Relaxed surfaces of La2TeSn (P4/mmm)

Miller indices refer to the conventional cell with roughly a = 4.6 Å, c = 6.5 Å. A slab's termination, or an adsorbate's site, needn't be the most stable one. Unless it was free, the lattice is the bulk crystal's, which may come from another functional.

A (110) slab (10 La, 5 Sn and 5 Te atoms), relaxed in r2SCAN:
20
Lattice="6.5333 0 0 0 6.5569 0 0 0 28.7538" pbc="T T F"
Te 3.267 3.278 7.709
Sn 0 0 7.801
La 3.267 0 7.892
La 0 3.278 7.947
La 0 0 11.101
Te 3.267 0 11.094
Sn 0 3.278 11.114
La 3.267 3.278 11.086
Sn 0 0 14.377
La 3.267 0 14.377
La 0 3.278 14.377
Te 3.267 3.278 14.377
Sn 0 3.278 17.64
La 0 0 17.653
Te 3.267 0 17.66
La 3.267 3.278 17.667
La 0 3.278 20.807
La 3.267 0 20.862
Sn 0 0 20.953
Te 3.267 3.278 21.045

A (001) slab (4 La, 2 Sn and 2 Te atoms), relaxed in r2SCAN with the first 4 atoms held:
8
Lattice="4.6364 0 0 0 4.6364 0 0 0 25.4399" pbc="T T F"
La 0 0 11.087
Sn 2.318 2.318 11.087
Te 0 0 14.353
La 2.318 2.318 14.353
Te 0 0 7.648
La 2.318 2.318 8.021
La 0 0 17.567
Sn 2.318 2.318 17.57

A (210) slab (14 La, 7 Sn and 7 Te atoms), relaxed in r2SCAN with the first 12 atoms held:
28
Lattice="6.5333 0 0 0 10.3674 0 0 0 29.1176" pbc="T T F"
La 0 2.073 11.967
Te 3.267 2.073 11.967
Sn 0 5.184 13.004
La 3.267 5.184 13.004
La 0 8.294 14.04
Te 3.267 8.294 14.04
Sn 0 1.037 15.077
La 3.267 1.037 15.077
La 0 4.147 16.114
Te 3.267 4.147 16.114
Sn 0 7.257 17.151
La 3.267 7.257 17.151
Te 3.267 0.092 7.753
La 0 0.204 8.016
Sn 0 3.179 8.82
La 3.267 3.109 8.944
Te 3.267 6.217 9.819
La 0 6.161 10.03
Sn 0 9.309 10.868
La 3.267 9.307 10.854
La 0 0.018 18.208
Te 3.267 0.027 18.225
La 3.267 3.178 19.137
Sn 0 3.143 19.282
La 0 6.23 20.143
Te 3.267 6.149 20.367
La 3.267 9.169 21.164
Sn 0 9.233 21.257
